Relaxed point defects in CdAl4As4S (R3m)

Each is one defect in a periodic cell, named by the atoms that it adds and removes. Nearby atoms may have rearranged, and its site needn't be the most stable one. Unless it was free, the lattice is the bulk crystal's, which may come from another functional.

One S vacancy (Al28As28Cd7S6, charge +2), relaxed in r2SCAN:
69
Lattice="-8.0586 -6.9789 0 2.0146 -10.4684 0 0 -2.3263 16.5496" pbc="T T T"
Cd -2.007 -3.485 0.006
S -4.041 -11.649 1.113
S -0.02 -11.608 1.115
S -2.005 -8.151 1.111
S -6.049 -8.124 1.111
S -4.031 -4.675 1.114
S 0.034 -4.651 1.113
Al 0.021 -11.655 3.387
Al -3.996 -11.628 3.383
Al -6.065 -8.175 3.382
Al -2.043 -8.109 3.382
Al -0.038 -4.661 3.384
Al -4.028 -4.617 3.386
Al -6.049 -15.121 3.931
As -2 -12.786 4.178
As -6.039 -12.749 4.175
As -4.029 -9.308 4.158
As -0.045 -9.329 4.175
As -6.005 -5.847 4.176
As -2.03 -5.809 4.174
As 0.003 -2.346 4.18
Al -4.033 -9.307 6.635
Al -2.019 -5.812 6.647
Al -4.02 -16.295 6.683
Al -6.047 -12.776 6.681
Al -2.016 -12.797 6.651
Al -0.02 -9.319 6.681
Al -0.007 -2.328 6.653
As -6.044 -17.453 7.444
As -4.027 -13.961 7.434
As -6.04 -10.456 7.444
As -2.028 -10.48 7.445
As -4.015 -6.991 7.436
As 0.001 -6.983 7.425
As -2.013 -3.493 7.431
Al -6.046 -17.45 9.916
Al -4.027 -13.958 9.903
Al -6.041 -10.474 9.908
Al -2.021 -10.471 9.909
Al -4.03 -6.981 9.898
Al 0 -6.984 9.89
Al -2.013 -3.492 9.891
As -6.037 -15.121 10.689
As -2.002 -15.125 10.681
As -4.024 -11.639 10.702
As 0 -11.641 10.691
As -6.035 -8.149 10.692
As -2.011 -8.142 10.682
As 0.003 -4.664 10.679
Al -6.043 -15.081 13.142
Al -1.999 -15.12 13.13
Al -0.036 -11.648 13.144
Al -6.011 -8.162 13.144
Al -2.023 -8.127 13.132
Al -0.005 -4.668 13.128
Al -4.029 -11.631 13.157
As -4.033 -16.293 13.876
As 0.016 -9.31 13.878
As 0.003 -2.319 13.874
As -6.042 -12.779 13.956
As -2.022 -12.811 13.956
As -4.005 -9.311 13.955
As -2.007 -5.816 13.967
Cd -3.671 -16.095 16.36
Cd -0.348 -9.097 16.363
Cd -0.014 -2.735 16.358
Cd -6.014 -12.792 16.523
Cd -2.033 -12.776 16.523
Cd -4.046 -9.321 16.523

One S vacancy (Al28As28Cd7S6, charge -2), loosely relaxed in r2SCAN:
69
Lattice="-8.0586 -6.9789 0 2.0146 -10.4684 0 0 -2.3263 16.5496" pbc="T T T"
Cd -4.279 -14.547 0.05
Cd -5.997 -10.575 0.016
Cd -2.056 -10.604 0.033
Cd -3.986 -6.932 0.027
Cd -1.876 -3.296 0.007
Cd -5.671 -16.901 0.051
Cd 0.492 -7.32 0.613
S -4.052 -11.931 1.047
S 0.203 -11.408 1.05
S -5.987 -8.238 1.057
S -2.032 -8.231 1.077
S -0.008 -4.691 1.078
S -3.879 -4.562 1.051
Al -6.354 -14.954 3.01
Al -4.087 -11.655 3.301
Al -0.02 -11.565 3.304
Al -2.08 -8.162 3.33
Al -6.078 -8.1 3.298
Al -4.07 -4.632 3.293
Al -0.035 -4.606 3.328
As -4.181 -16.187 3.963
As -2.026 -12.768 4.12
As -4.089 -9.317 4.133
As -2.054 -5.812 4.128
As -0.034 -2.284 4.133
As -6.096 -12.756 4.168
As -0.068 -9.284 4.184
Al -4.096 -16.248 6.477
Al -6.077 -12.782 6.609
Al -2.036 -12.773 6.592
Al -4.059 -9.303 6.594
Al -0.041 -9.296 6.621
Al -2.041 -5.809 6.589
Al -0.025 -2.31 6.591
As -6.062 -17.433 7.406
As -4.049 -13.955 7.407
As -6.066 -10.46 7.428
As -4.071 -6.961 7.375
As -0.026 -6.974 7.44
As -2.029 -3.477 7.418
As -2.044 -10.462 7.452
Al -6.046 -17.441 9.884
Al -4.044 -13.975 9.893
Al -6.051 -10.466 9.894
Al -2.022 -10.469 9.925
Al -4.033 -6.98 9.876
Al -0.014 -6.989 9.908
Al -2.014 -3.47 9.898
As -6.056 -15.134 10.734
As -2.003 -15.123 10.683
As -4.035 -11.647 10.71
As 0.008 -11.619 10.741
As -6.037 -8.143 10.688
As 0.002 -4.658 10.695
As -2.009 -8.151 10.76
Al -6.054 -15.179 13.244
Al -2.013 -15.13 13.169
Al -4.026 -11.646 13.202
Al -6.058 -8.125 13.171
Al 0.012 -4.647 13.179
Al 0.042 -11.602 13.255
Al -1.942 -8.188 13.296
As -3.992 -16.279 13.974
As -6.035 -12.822 13.963
As -1.992 -12.808 13.971
As -4.021 -9.311 13.967
As -1.992 -5.816 13.963
As 0.023 -2.356 13.983
As 0.06 -9.345 14.267

One S vacancy (Al28As28Cd7S6, charge -1, atomic moments summing to 0.5 μB), relaxed in r2SCAN:
69
Lattice="-8.0586 -6.9789 0 2.0146 -10.4684 0 0 -2.3263 16.5496" pbc="T T T"
Cd -4.352 -14.383 0.047
Cd -2.041 -10.583 0.021
Cd -6.043 -10.49 0.007
Cd -3.934 -6.965 0.015
Cd -1.927 -3.403 0.018
Cd -5.829 -16.927 0.06
Cd 0.557 -7.329 0.473
S -4.078 -11.842 1.039
S 0.173 -11.488 1.045
S -6.032 -8.128 1.044
S -4.01 -4.588 1.04
S -1.934 -8.205 1.069
S 0.016 -4.75 1.076
Al -6.248 -15.015 3.122
Al -4.075 -11.641 3.301
Al -0.018 -11.591 3.306
Al -6.082 -8.104 3.302
Al -2.06 -8.149 3.326
Al -4.073 -4.633 3.3
Al -0.032 -4.624 3.33
As -4.143 -16.214 4.021
As -2.029 -12.773 4.121
As -4.077 -9.304 4.114
As -2.055 -5.808 4.128
As -0.027 -2.301 4.133
As -6.082 -12.765 4.153
As -0.053 -9.294 4.163
Al -4.086 -16.255 6.532
Al -6.073 -12.793 6.613
Al -2.035 -12.776 6.598
Al -4.056 -9.302 6.589
Al -0.027 -9.291 6.619
Al -2.043 -5.805 6.597
Al -0.025 -2.318 6.601
As -6.061 -17.44 7.413
As -4.045 -13.954 7.416
As -6.062 -10.466 7.419
As -2.037 -10.458 7.434
As -4.062 -6.968 7.387
As -0.026 -6.971 7.44
As -2.033 -3.48 7.429
Al -6.047 -17.443 9.891
Al -4.042 -13.971 9.901
Al -6.049 -10.469 9.891
Al -2.018 -10.466 9.911
Al -4.029 -6.982 9.887
Al -0.01 -6.981 9.914
Al -2.021 -3.476 9.911
As -6.053 -15.132 10.73
As -2.012 -15.13 10.704
As -4.029 -11.641 10.703
As 0.007 -11.62 10.734
As -6.036 -8.146 10.69
As 0.002 -4.649 10.71
As -2.003 -8.152 10.752
Al -6.056 -15.169 13.229
Al -2.006 -15.132 13.191
Al -4.019 -11.646 13.189
Al 0.037 -11.602 13.236
Al -6.043 -8.136 13.167
Al 0.015 -4.647 13.197
Al -1.95 -8.181 13.275
As -4.006 -16.295 13.986
As -6.029 -12.816 13.961
As -1.989 -12.806 13.97
As -4.013 -9.316 13.966
As -1.99 -5.823 13.975
As 0.029 -2.334 13.996
As 0.057 -9.341 14.222

One As vacancy (Al28As27Cd7S7, charge +3), relaxed in r2SCAN:
69
Lattice="-8.0586 -6.9789 0 2.0146 -10.4684 0 0 -2.3263 16.5496" pbc="T T T"
Cd -4.054 -14.028 0.036
Cd 1.954 -10.481 0.037
Cd -2.004 -10.411 0.035
Cd -3.956 -6.957 0.037
Cd 0.039 -7.023 0.043
Cd -2.063 -3.432 0.03
Cd -6.047 -10.462 0.84
S -6.043 -15.147 1.108
S -3.951 -11.695 1.106
S -0.025 -11.62 1.104
S -1.996 -8.131 1.107
S -6.032 -8.035 1.105
S -0.095 -4.695 1.106
S -4.028 -4.649 1.091
Al -6.057 -15.115 3.391
Al -3.997 -11.656 3.415
Al 0.002 -11.623 3.388
Al -6.045 -8.092 3.414
Al -2.02 -8.15 3.391
Al -4.034 -4.651 3.374
Al -0.045 -4.672 3.413
As -6.046 -12.788 4.146
As -4.036 -9.314 4.14
As 0.011 -2.329 4.133
As -4.031 -16.253 4.17
As -1.986 -12.81 4.167
As 0 -9.305 4.156
As -2.038 -5.834 4.169
Al -4.029 -16.279 6.627
Al -6.048 -12.794 6.62
Al -2.012 -12.802 6.624
Al -4.035 -9.309 6.61
Al -0.003 -9.304 6.613
Al -2.021 -5.823 6.627
Al 0.005 -2.33 6.602
As -6.043 -17.454 7.394
As -4.027 -13.957 7.419
As -6.04 -10.474 7.414
As -2.01 -10.475 7.398
As -4.029 -6.988 7.406
As 0.004 -6.983 7.416
As -2.002 -3.493 7.403
Al -6.054 -17.465 9.83
Al -1.998 -10.473 9.835
Al -4.029 -6.982 9.844
Al -2.016 -3.474 9.84
Al -3.99 -13.983 9.858
Al -6.041 -10.422 9.856
Al -0.041 -7.004 9.856
As -6.04 -15.109 10.638
As -4.04 -11.647 10.645
As 0.03 -4.667 10.645
As -1.988 -15.134 10.669
As 0.009 -11.634 10.697
As -2.028 -8.161 10.672
As -6.041 -8.123 10.672
Al -6.058 -15.666 12.954
Al -3.543 -11.356 12.954
Al -0.479 -4.376 12.955
Al -2.048 -15.129 13.099
Al -6.017 -8.153 13.099
Al -2.021 -8.117 13.103
Al 0.015 -11.623 13.156
As -4.009 -16.301 13.995
As -1.977 -12.831 13.994
As -4.018 -9.269 13.998
As -0.048 -9.294 14.004
As -2.061 -5.835 13.99
As 0.043 -2.29 13.997

One As vacancy (Al28As27Cd7S7, charge -3), loosely relaxed in r2SCAN:
69
Lattice="-8.0586 -6.9789 0 2.0146 -10.4684 0 0 -2.3263 16.5496" pbc="T T T"
Cd -1.963 -3.544 0.003
S -6.034 -15.12 1.09
S -4.093 -11.572 1.093
S 0.005 -11.64 1.095
S -6.045 -8.19 1.129
S -1.983 -8.117 1.091
S -4.054 -4.664 1.088
S 0.091 -4.589 1.1
Al -6.047 -15.111 3.338
Al -4.03 -11.623 3.312
Al 0.004 -11.634 3.343
Al -6.05 -8.134 3.347
Al -2.023 -8.133 3.343
Al -4.045 -4.651 3.34
Al -0.01 -4.644 3.32
As -4.033 -16.28 4.174
As -6.044 -12.788 4.154
As -2.012 -12.792 4.152
As -4.026 -9.304 4.172
As 0.002 -9.305 4.154
As -2.023 -5.81 4.16
As 0.002 -2.326 4.18
Al -4.041 -16.281 6.634
Al -6.057 -12.792 6.618
Al -2.021 -12.79 6.615
Al -4.036 -9.307 6.638
Al -0.007 -9.304 6.623
Al -2.035 -5.809 6.625
Al -0.01 -2.326 6.641
As -4.028 -13.955 7.417
As -2.011 -10.473 7.447
As -0.015 -6.979 7.422
As -2.027 -3.486 7.449
As -6.048 -17.446 7.456
As -6.048 -10.475 7.462
As -4.036 -6.981 7.457
Al -6.037 -17.4 9.95
Al -4.049 -13.943 9.894
Al -2.033 -10.48 9.941
Al -4.038 -6.979 9.948
Al 0.002 -6.972 9.906
Al -2.015 -3.489 9.944
Al -6.057 -10.499 9.96
As -6.04 -15.075 10.721
As -2.023 -15.115 10.727
As -4.025 -11.653 10.749
As 0.02 -11.618 10.728
As -2.014 -8.157 10.726
As -6.048 -8.149 10.738
As -0.025 -4.669 10.742
Al -2.033 -15.15 13.244
Al -6.039 -14.177 13.178
Al 0.146 -11.586 13.231
Al -2.044 -8.302 13.242
Al -4.225 -12.133 13.303
Al -6.046 -8.142 13.255
Al 0.181 -5.132 13.283
As -4.166 -16.161 13.905
As -4.102 -9.563 13.936
As 0.194 -9.128 13.913
As 0.061 -2.523 13.937
As -1.895 -12.782 13.962
As -2.095 -5.948 13.978
Cd -6.053 -12.621 15.71
Cd -4.027 -16.186 16.479
Cd -2.063 -12.816 16.539
Cd -8.001 -9.325 16.517
Cd -4.082 -9.35 16.516
Cd 0.025 -9.208 16.492

One As vacancy (Al28As27Cd7S7, charge +1), relaxed in r2SCAN:
69
Lattice="-8.0586 -6.9789 0 2.0146 -10.4684 0 0 -2.3263 16.5496" pbc="T T T"
Cd -4.036 -13.899 0.097
Cd -2.056 -10.48 0.09
Cd -8.017 -7.014 0.109
Cd -4.089 -7.006 0.104
Cd 0.01 -6.917 0.119
Cd -1.967 -3.531 0.102
S -4.176 -11.537 0.993
S -6.046 -8.333 0.998
S 0.175 -4.549 0.99
S -6.04 -15.14 1.116
S -0.019 -11.639 1.103
S -2.005 -8.126 1.107
S -4.037 -4.655 1.101
Al -4.062 -11.61 3.277
Al -6.053 -8.178 3.278
Al 0.031 -4.626 3.271
Al -6.046 -15.126 3.387
Al -0.011 -11.635 3.376
Al -2.019 -8.132 3.379
Al -4.035 -4.651 3.374
As -6.041 -12.789 4.136
As -2.042 -12.786 4.136
As -4.033 -9.307 4.141
As -6.038 -5.852 4.129
As -1.982 -5.792 4.124
As -0.005 -9.311 4.178
As 0.003 -2.328 4.15
Al -4.029 -16.303 6.603
Al -6.044 -12.793 6.608
Al -2.032 -12.796 6.614
Al -4.036 -9.31 6.612
Al -0.011 -9.309 6.643
Al -1.996 -5.804 6.599
Al 0.006 -2.325 6.621
As -6.041 -17.446 7.447
As -4.033 -13.974 7.431
As -6.038 -10.477 7.447
As -4.009 -6.98 7.411
As 0.01 -6.979 7.444
As -2.007 -3.486 7.433
As -2.026 -10.483 7.456
Al -6.043 -17.443 9.909
Al -4.013 -13.97 9.895
Al -2.022 -10.483 9.921
Al -6.043 -10.448 9.906
Al -4.02 -6.974 9.876
Al -0.019 -6.995 9.904
Al -2.014 -3.48 9.903
As -6.037 -15.094 10.742
As -1.995 -15.127 10.718
As 0.013 -11.63 10.734
As -2.023 -8.159 10.72
As -6.031 -8.127 10.713
As 0.028 -4.672 10.738
As -4.058 -11.656 10.755
Al -6.04 -15.293 13.179
Al -2.014 -15.107 13.179
Al -3.904 -11.559 13.197
Al 0.025 -11.612 13.193
Al -2.021 -8.169 13.175
Al -6.044 -8.138 13.165
Al -0.209 -4.546 13.162
As -4.011 -16.275 14.035
As -1.992 -12.787 14.031
As -4.058 -9.291 14.04
As -2.047 -5.872 14.041
As 0.027 -2.294 14.045
As -0.006 -9.283 14.057
Cd -5.996 -12.808 15.56

One As vacancy (Al28As27Cd7S7, charge -1), relaxed in r2SCAN:
69
Lattice="-8.0586 -6.9789 0 2.0146 -10.4684 0 0 -2.3263 16.5496" pbc="T T T"
Cd -4.05 -13.832 0.028
Cd -2.107 -10.468 0.011
Cd -6.045 -17.395 0.059
Cd -2.063 -3.527 0.063
S -4.212 -11.497 1.007
S -6.086 -8.233 1.043
S -6.062 -15.07 1.112
S -0.04 -11.619 1.092
S -2 -8.103 1.086
S -4.1 -4.692 1.096
S 0.053 -4.566 1.054
Al -4.059 -11.606 3.255
Al -6.063 -8.162 3.298
Al -0.003 -4.63 3.306
Al -6.057 -15.104 3.368
Al -0.014 -11.627 3.354
Al -2.027 -8.124 3.353
Al -4.048 -4.661 3.357
As -6.047 -12.775 4.145
As -2.033 -12.79 4.126
As -4.037 -9.304 4.15
As -6.054 -5.842 4.14
As -0.007 -9.299 4.17
As -2.006 -5.8 4.16
As -0.007 -2.325 4.166
Al -4.019 -16.313 6.603
Al -6.035 -12.795 6.613
Al -1.99 -12.807 6.607
Al -4.026 -9.321 6.625
Al 0.009 -9.304 6.642
Al -1.998 -5.817 6.635
Al 0.01 -2.337 6.636
As -6.025 -17.458 7.449
As -4.002 -13.981 7.375
As -1.999 -10.489 7.436
As -4.009 -6.995 7.441
As -6.035 -10.487 7.47
As 0.022 -6.978 7.47
As -1.981 -3.504 7.491
Al -3.978 -13.984 9.826
Al -5.997 -17.455 9.927
Al -1.991 -10.504 9.912
Al -3.998 -7.003 9.922
Al -6.018 -10.513 9.957
Al 0.041 -6.996 9.959
Al -1.944 -3.522 10
As -5.966 -15.121 10.695
As -1.972 -15.142 10.723
As -3.993 -11.699 10.691
As 0.049 -11.631 10.727
As -6.005 -8.172 10.734
As -1.985 -8.186 10.725
As 0.081 -4.715 10.915
Al -5.678 -14.727 13.149
Al -1.974 -15.112 13.214
Al -4.181 -12.159 13.151
Al 0.067 -11.451 13.197
Al -2.043 -8.284 13.211
Al -6.005 -8.2 13.219
Al -0.075 -4.667 13.477
As -4.097 -9.618 13.925
As 0.203 -9.057 13.933
As -3.967 -16.303 13.991
As -1.924 -12.752 13.97
As -2.111 -5.952 14.022
As -0.031 -2.256 14.018
Cd -6.634 -12.44 15.612
Cd -4.096 -9.358 16.512
Cd -0.005 -9.212 16.521

One As vacancy (Al28As27Cd7S7, charge -2, atomic moments summing to 0.4 μB), loosely relaxed in r2SCAN:
69
Lattice="-8.0586 -6.9789 0 2.0146 -10.4684 0 0 -2.3263 16.5496" pbc="T T T"
Cd -8.03 -6.966 0.014
Cd -2.007 -3.534 0.036
S -4.163 -11.527 1.048
S -6.048 -15.097 1.1
S -0.024 -11.626 1.092
S -6.069 -8.207 1.095
S -1.99 -8.108 1.086
S -4.076 -4.678 1.088
S 0.084 -4.568 1.071
Al -4.046 -11.614 3.283
Al -0.006 -11.629 3.347
Al -6.056 -8.142 3.327
Al -2.025 -8.128 3.346
Al -4.046 -4.656 3.345
Al -0.004 -4.635 3.306
Al -6.051 -15.106 3.354
As -2.023 -12.791 4.137
As -4.035 -16.291 4.162
As -6.047 -12.781 4.152
As -4.031 -9.303 4.161
As -0.003 -9.3 4.162
As -2.013 -5.803 4.158
As -0.004 -2.324 4.17
Al -4.032 -16.295 6.622
Al -6.049 -12.793 6.616
Al -2.007 -12.796 6.608
Al -4.034 -9.313 6.631
Al -0.004 -9.306 6.633
Al -2.018 -5.812 6.628
Al -0.006 -2.332 6.634
As -6.039 -17.454 7.45
As -4.015 -13.965 7.397
As -2.012 -10.481 7.449
As 0 -6.981 7.447
As -6.045 -10.479 7.462
As -4.024 -6.987 7.451
As -2.008 -3.495 7.47
Al -6.019 -17.439 9.932
Al -4.013 -13.961 9.859
Al -2.025 -10.496 9.936
Al -4.022 -6.992 9.937
Al 0.018 -6.981 9.934
Al -6.042 -10.51 9.953
Al -1.978 -3.508 9.972
As -6.004 -15.108 10.69
As -1.998 -15.128 10.724
As -4.023 -11.682 10.741
As 0.028 -11.623 10.726
As -6.029 -8.166 10.737
As -2.002 -8.172 10.728
As 0.026 -4.691 10.829
Al -5.795 -14.53 13.146
Al -1.985 -15.118 13.228
Al -4.238 -12.161 13.248
Al 0.102 -11.509 13.211
Al -2.046 -8.283 13.226
Al -6.034 -8.174 13.238
Al 0.098 -4.884 13.41
As -4.049 -16.235 13.948
As -4.107 -9.592 13.932
As 0.201 -9.083 13.926
As -1.922 -12.753 13.964
As -2.088 -5.944 14.003
As -0.001 -2.386 13.977
Cd -6.307 -12.53 15.616
Cd -4.04 -16.168 16.537
Cd -2.092 -12.805 16.547
Cd -4.095 -9.36 16.519
Cd 0.013 -9.203 16.515

One Cd vacancy (Al28As28Cd6S7, charge -2), relaxed in r2SCAN:
69
Lattice="-8.0586 -6.9789 0 2.0146 -10.4684 0 0 -2.3263 16.5496" pbc="T T T"
Cd -4.125 -14.026 0.025
Cd -1.913 -10.522 0.026
Cd -6.054 -10.349 0.026
Cd 0.088 -7.06 0.023
Cd -4.14 -7.01 0.021
Cd -1.984 -3.368 0.019
S -6.042 -15.28 1.07
S -4.032 -11.636 1.067
S 0.137 -11.551 1.07
S -6.175 -8.062 1.069
S -2.041 -8.139 1.07
S 0.007 -4.681 1.074
S -4.004 -4.632 1.073
Al -6.048 -15.123 3.278
Al -4.035 -11.631 3.324
Al -0.004 -11.63 3.278
Al -6.046 -8.139 3.278
Al -2.016 -8.149 3.326
Al -4.037 -4.651 3.328
Al -0.001 -4.647 3.329
As -6.042 -12.804 4.136
As -2.01 -12.793 4.136
As -4.032 -9.306 4.141
As 0.002 -9.307 4.144
As -6.041 -5.818 4.142
As -2.012 -5.821 4.145
As 0.003 -2.326 4.138
Al -4.032 -16.285 6.596
Al -6.046 -12.799 6.597
Al -2.018 -12.794 6.598
Al -4.034 -9.309 6.602
Al -0.005 -9.306 6.598
Al -2.019 -5.818 6.608
Al -0.003 -2.329 6.592
As -6.042 -17.453 7.422
As -4.024 -13.962 7.427
As -6.043 -10.476 7.423
As -2.012 -10.473 7.432
As -4.029 -6.985 7.432
As 0.004 -6.982 7.431
As -2.013 -3.493 7.424
Al -6.047 -17.455 9.897
Al -4.032 -13.958 9.903
Al -6.049 -10.464 9.898
Al -2.007 -10.473 9.91
Al -4.039 -6.984 9.91
Al -0.002 -6.97 9.91
Al -2.009 -3.489 9.899
As -6.042 -15.126 10.708
As -2.009 -15.124 10.708
As -4.024 -11.633 10.708
As 0.01 -11.641 10.721
As -6.046 -8.147 10.72
As -2.01 -8.145 10.711
As 0.008 -4.649 10.72
Al -6.051 -15.111 13.203
Al -2.018 -15.124 13.202
Al 0.089 -11.684 13.224
Al -4.024 -11.626 13.202
Al -6.14 -8.188 13.223
Al -2.017 -8.139 13.202
Al 0 -4.542 13.222
As -4.031 -16.293 13.968
As -6.045 -12.783 13.969
As -1.998 -12.794 13.969
As -4.038 -9.295 13.966
As 0.003 -9.32 13.967
As -1.995 -5.809 13.965
As 0.004 -2.326 14.199

One Cd vacancy (Al28As28Cd6S7, charge -1, atomic moments summing to 0.5 μB), loosely relaxed in r2SCAN:
69
Lattice="-8.0586 -6.9789 0 2.0146 -10.4684 0 0 -2.3263 16.5496" pbc="T T T"
Cd -4.132 -14.012 0.082
Cd -1.942 -10.533 0.078
Cd -6.059 -10.351 0.064
Cd 0.085 -7.059 0.073
Cd -4.138 -7.018 0.079
Cd -1.999 -3.38 0.064
S 0.156 -11.534 1.039
S -6.223 -8.041 1.043
S -6.043 -15.322 1.052
S -4.05 -11.633 1.091
S -2.034 -8.149 1.086
S -0.002 -4.671 1.088
S -4.019 -4.642 1.091
Al -6.054 -15.117 3.269
Al -0.01 -11.625 3.26
Al -2.019 -8.15 3.348
Al -6.06 -8.134 3.266
Al -4.047 -11.624 3.354
Al -4.048 -4.65 3.355
Al -0.006 -4.642 3.352
As -4.045 -16.29 4.136
As -6.052 -12.807 4.15
As -2.014 -12.786 4.137
As -4.045 -9.295 4.145
As 0.007 -9.314 4.136
As -0.008 -2.313 4.132
As -2.019 -5.82 4.155
Al -4.037 -16.288 6.595
Al -6.047 -12.803 6.609
Al -2.026 -12.795 6.597
Al -4.043 -9.309 6.603
Al -0.001 -9.318 6.591
Al -2.023 -5.821 6.614
Al -0.007 -2.328 6.59
As -6.038 -17.46 7.436
As -4.027 -13.969 7.433
As -6.05 -10.476 7.431
As -2.016 -10.473 7.424
As -4.036 -6.989 7.438
As 0 -6.997 7.42
As -2.018 -3.492 7.421
Al -6.043 -17.449 9.906
Al -4.03 -13.967 9.899
Al -6.036 -10.478 9.895
Al -2.026 -10.471 9.889
Al -4.013 -6.984 9.903
Al 0.003 -7.003 9.882
Al -2.022 -3.5 9.884
As -6.034 -15.131 10.724
As -2.008 -15.13 10.719
As -4.021 -11.644 10.717
As 0 -11.645 10.703
As -6.036 -8.155 10.727
As -2.002 -8.156 10.727
As 0.004 -4.676 10.675
Al -6.034 -15.113 13.203
Al -1.992 -15.108 13.199
Al -4.035 -11.629 13.197
Al -0.052 -11.601 13.19
Al -5.937 -8.082 13.213
Al -1.987 -8.13 13.213
Al 0.008 -4.666 13.156
As 0.034 -2.295 13.754
As -4.002 -16.252 14.014
As -6.035 -12.79 13.998
As -2.018 -12.791 14.008
As -3.985 -9.308 14.015
As 0.024 -9.299 14.007
As -1.992 -5.807 14

One Al vacancy (Al27As28Cd7S7, charge -3), relaxed in r2SCAN:
69
Lattice="-8.0586 -6.9789 0 2.0146 -10.4684 0 0 -2.3263 16.5496" pbc="T T T"
Cd -6.046 -17.312 0.055
Cd -4.146 -14.02 0.059
Cd -6.044 -10.479 0.066
Cd -2.007 -10.461 0.062
Cd -4.043 -6.973 0.061
Cd 0.108 -7.045 0.058
Cd -2.016 -3.488 0.063
S -4.017 -11.64 1.12
S 0.01 -11.631 1.118
S -6.06 -8.146 1.118
S -2.017 -8.128 1.117
S -0.005 -4.664 1.121
S -4.035 -4.645 1.119
S -6.047 -15.12 1.173
Al -4.124 -11.668 3.437
Al -0.054 -11.53 3.433
Al -1.945 -8.204 3.432
Al -6.04 -8.04 3.433
Al -4.085 -4.739 3.433
Al 0.109 -4.66 3.435
As -4.157 -16.201 4.083
As -6.04 -12.965 4.082
As -2.027 -12.831 4.128
As -4.035 -9.305 4.129
As 0.136 -9.224 4.078
As -1.969 -5.819 4.128
As -0.022 -2.294 4.124
Al -4.01 -16.294 6.481
Al -6.045 -12.773 6.479
Al -0.026 -9.317 6.475
Al -2.036 -12.8 6.579
Al -4.035 -9.305 6.582
Al -2 -5.832 6.579
Al 0.004 -2.304 6.576
As -6.042 -17.426 7.389
As -4.042 -13.972 7.396
As -6.045 -10.47 7.421
As -2.015 -10.475 7.421
As -4.021 -6.98 7.422
As 0.023 -6.994 7.392
As -2.009 -3.492 7.402
Al -6.045 -17.444 9.84
Al -4.032 -13.959 9.845
Al 0.002 -6.984 9.841
Al -6.046 -10.464 9.868
Al -2.023 -10.472 9.868
Al -4.025 -6.98 9.868
Al -2.013 -3.489 9.858
As -6.038 -15.124 10.693
As -2.008 -15.119 10.697
As -4.03 -11.64 10.708
As 0.006 -11.633 10.694
As -6.041 -8.139 10.699
As -2.005 -8.146 10.703
As 0.005 -4.663 10.697
Al -6.044 -15.127 13.171
Al -2.015 -15.115 13.175
Al -4.033 -11.631 13.184
Al 0.006 -11.623 13.171
Al -6.055 -8.133 13.174
Al -2.018 -8.14 13.178
Al 0 -4.653 13.175
As -4.016 -16.278 13.98
As -6.04 -12.803 13.99
As -2.005 -12.791 13.987
As -4.031 -9.303 13.986
As -0.002 -9.3 13.979
As -2.01 -5.816 13.988
As 0.004 -2.336 13.977

One Al vacancy (Al27As28Cd7S7, charge -2, atomic moments summing to 0.5 μB), relaxed in r2SCAN:
69
Lattice="-8.0586 -6.9789 0 2.0146 -10.4684 0 0 -2.3263 16.5496" pbc="T T T"
Cd -6.033 -17.28 0.039
Cd -4.166 -14.051 0.035
Cd -6.052 -10.462 0.045
Cd -2.007 -10.464 0.036
Cd 0.113 -7.058 0.03
Cd -4.042 -6.963 0.036
Cd -2.028 -3.484 0.035
S -4.024 -11.658 1.085
S 0.025 -11.619 1.098
S -6.057 -8.135 1.108
S -2.023 -8.132 1.101
S -0.015 -4.667 1.094
S -4.041 -4.638 1.11
S -6.063 -15.106 1.215
Al -4.061 -11.707 3.365
Al 0.01 -11.536 3.383
Al -1.988 -8.189 3.391
Al -6.027 -8.027 3.403
Al -4.094 -4.728 3.408
Al 0.029 -4.666 3.378
As -4.173 -16.177 4.093
As -6.067 -12.874 4.141
As -1.989 -12.811 4.129
As -4.06 -9.351 4.131
As 0.082 -9.203 4.123
As -2.006 -5.825 4.131
As 0.01 -2.299 4.131
Al -3.997 -16.3 6.493
Al -0.005 -9.307 6.544
Al -6.045 -12.805 6.573
Al -2.022 -12.795 6.589
Al -4.028 -9.316 6.593
Al -2.01 -5.831 6.59
Al 0.002 -2.313 6.59
As -6.025 -17.433 7.399
As -4.021 -13.982 7.406
As -6.042 -10.475 7.425
As -2.007 -10.476 7.427
As -4.017 -6.992 7.427
As 0.009 -6.992 7.424
As -2.007 -3.497 7.41
Al -6.041 -17.447 9.856
Al -4.026 -13.962 9.862
Al -6.044 -10.47 9.883
Al -2.017 -10.471 9.883
Al -4.024 -6.985 9.879
Al 0.001 -6.983 9.877
Al -2.013 -3.491 9.873
As -6.033 -15.125 10.696
As -2.006 -15.126 10.699
As -4.025 -11.642 10.708
As 0.01 -11.634 10.695
As -6.039 -8.144 10.697
As -2.005 -8.148 10.71
As 0.006 -4.66 10.705
Al -6.043 -15.128 13.173
Al -2.016 -15.118 13.176
Al -4.031 -11.631 13.184
Al 0.008 -11.625 13.172
Al -6.054 -8.136 13.17
Al -2.019 -8.141 13.182
Al 0.002 -4.649 13.182
As -4.018 -16.284 13.972
As -6.038 -12.803 13.981
As -2.004 -12.793 13.975
As -4.031 -9.304 13.976
As -0.001 -9.303 13.969
As -2.009 -5.815 13.976
As 0.006 -2.332 13.976
